Relaxed crystal structures

AlB3O6 (P1), relaxed in r2SCAN:
{"group": "P1", "cell": {"a": 4.803, "b": 4.634, "c": 4.272, "alpha": 95.67, "beta": 85.42, "gamma": 118.86}, "sites": [["Al", "1a", 0.996, 0.3252, 0.4335], ["B", "1a", 0.3326, 1.0149, 0.5184], ["B", "1a", 0.0073, 0.7494, 0.9955], ["B", "1a", 0.6584, 0.0725, 0.983], ["O", "1a", 0.307, 0.2967, 0.5641], ["O", "1a", 0.8772, 0.9691, 0.0937], ["O", "1a", 0.0694, 0.7192, 0.6599], ["O", "1a", 0.6318, 0.0563, 0.65], ["O", "1a", 0.8223, 0.4239, 0.121], ["O", "1a", 0.3385, 0.8984, 0.1583]]}
